Relaxed crystal structures

Ca4AgTe5 (I4/m), relaxed in r2SCAN:
{"group": "I4/m", "cell": {"a": 9.99, "c": 6.27}, "sites": [["Ag", "2a", 0, 0, 0], ["Ca", "8h", 0.2003, 0.4009, 0], ["Te", "2b", 0, 0, 0.5], ["Te", "8h", 0.292, 0.0962, 0]]}

Ca6Ag2SbTe9 (P-31m), relaxed in r2SCAN:
{"group": "P-31m", "cell": {"a": 7.687, "c": 10.927}, "sites": [["Sb", "1a", 0, 0, 0], ["Ag", "2c", "1/3", "2/3", 0], ["Te", "6k", 0.332, 0, 0.1555], ["Ca", "6k", 0.6672, 0, 0.3289], ["Te", "1b", 0, 0, 0.5], ["Te", "2d", "1/3", "2/3", 0.5]]}

Ca4AgTe5 (P3m1), relaxed in r2SCAN:
{"group": "P3m1", "cell": {"a": 4.506, "c": 18.428}, "sites": [["Te", "1a", 0, 0, 0], ["Te", "1b", "1/3", "2/3", 0.1981], ["Te", "1c", "2/3", "1/3", 0.3979], ["Te", "1a", 0, 0, 0.5976], ["Te", "1b", "1/3", "2/3", 0.7981], ["Ca", "1c", "2/3", "1/3", 0.096], ["Ca", "1a", 0, 0, 0.2969], ["Ca", "1b", "1/3", "2/3", 0.4971], ["Ca", "1c", "2/3", "1/3", 0.6972], ["Ag", "1a", 0, 0, 0.8534]]}

Ca2AgZn3As4 (P-3m1), relaxed in r2SCAN:
{"group": "P-3m1", "cell": {"a": 8.347, "c": 7.019}, "sites": [["Ca", "1a", 0, 0, 0], ["Ca", "3e", 0.5, 0, 0], ["Ag", "2d", "1/3", "2/3", 0.3683], ["As", "2d", "1/3", "2/3", 0.7522], ["Zn", "6i", 0.1682, 0.3364, 0.6264], ["As", "6i", 0.1614, 0.3228, 0.2583]]}

Ca2AgCd3As4 (P-3m1), relaxed in r2SCAN:
{"group": "P-3m1", "cell": {"a": 8.741, "c": 7.16}, "sites": [["Ca", "1a", 0, 0, 0], ["Ca", "3e", 0.5, 0, 0], ["Ag", "2d", "1/3", "2/3", 0.367], ["As", "2d", "1/3", "2/3", 0.7693], ["Cd", "6i", 0.1692, 0.3384, 0.6298], ["As", "6i", 0.1673, 0.3346, 0.2389]]}

Ca2Mg3AgAs4 (P-3m1), relaxed in r2SCAN:
{"group": "P-3m1", "cell": {"a": 8.632, "c": 7.138}, "sites": [["Ca", "1a", 0, 0, 0], ["Ca", "3e", 0.5, 0, 0], ["Ag", "2d", "1/3", "2/3", 0.3704], ["As", "2d", "1/3", "2/3", 0.7636], ["Mg", "6i", 0.1707, 0.3414, 0.6276], ["As", "6i", 0.1647, 0.3294, 0.2491]]}

Ca2MgAgCd2As4 (C2/m), relaxed in r2SCAN:
{"group": "C2/m", "cell": {"a": 15.066, "b": 8.702, "c": 7.158, "beta": 90.02}, "sites": [["Ca", "2a", 0, 0, 0], ["Ca", "2b", 0, 0.5, 0], ["Ca", "4e", 0.25, 0.25, 0], ["Ag", "4i", 0.3339, 0, 0.368], ["Mg", "4i", 0.1693, 0, 0.6237], ["Cd", "8j", 0.4161, 0.2449, 0.6304], ["As", "4i", 0.3308, 0, 0.7665], ["As", "4i", 0.1674, 0, 0.2449], ["As", "8j", 0.4148, 0.2532, 0.2409]]}

Ca3AgCdAs2Te2 (R3m), relaxed in r2SCAN:
{"group": "R3m", "cell": {"a": 4.409, "c": 43.596}, "sites": [["Ca", "3a", 0, 0, 0], ["Ca", "3a", 0, 0, 0.4196], ["Ca", "3a", 0, 0, 0.5808], ["Te", "3a", 0, 0, 0.2904], ["Te", "3a", 0, 0, 0.7096], ["As", "3a", 0, 0, 0.1251], ["As", "3a", 0, 0, 0.8752], ["Ag", "3a", 0, 0, 0.8097], ["Cd", "3a", 0, 0, 0.187]]}

Ca4Mg3Ag2Cd3As8 (P3m1), relaxed in r2SCAN:
{"group": "P3m1", "cell": {"a": 8.681, "c": 7.149}, "sites": [["Ca", "1a", 0, 0, 0], ["Ca", "3d", 0.5, 0.5, -0.008], ["Mg", "3d", 0.1696, 0.8304, 0.6236], ["Ag", "1c", "2/3", "1/3", 0.6347], ["Cd", "3d", 0.8302, 0.1698, 0.3688], ["Ag", "1b", "1/3", "2/3", 0.3685], ["As", "1b", "1/3", "2/3", 0.7564], ["As", "3d", 0.8362, 0.1638, 0.7532], ["As", "1c", "2/3", "1/3", 0.2248], ["As", "3d", 0.1681, 0.8319, 0.2406]]}

Ca2AgCd3As4 (Pm), relaxed in r2SCAN:
{"group": "Pm", "cell": {"a": 7.592, "b": 4.353, "c": 7.174, "beta": 89.99}, "sites": [["Ca", "1a", 0, 0, 0], ["Ca", "1b", 0.4987, 0.5, -0.0051], ["Ag", "1a", 0.3314, 0, 0.6341], ["Cd", "1b", 0.8371, 0.5, 0.6374], ["Cd", "1a", 0.6573, 0, 0.3704], ["Cd", "1b", 0.1739, 0.5, 0.3771], ["As", "1a", 0.3306, 0, 0.2313], ["As", "1b", 0.8342, 0.5, 0.2414], ["As", "1a", 0.6644, 0, 0.7607], ["As", "1b", 0.1704, 0.5, 0.7615]]}

Ca2AgCd3As4 (P-6m2), relaxed in r2SCAN:
{"group": "P-6m2", "cell": {"a": 4.424, "c": 14.559}, "sites": [["As", "1c", "1/3", "2/3", 0], ["Ag", "1e", "2/3", "1/3", 0], ["Ca", "2g", 0, 0, 0.1396], ["As", "2i", "2/3", "1/3", 0.2491], ["Cd", "2h", "1/3", "2/3", 0.313], ["As", "1d", "1/3", "2/3", 0.5], ["Cd", "1f", "2/3", "1/3", 0.5]]}
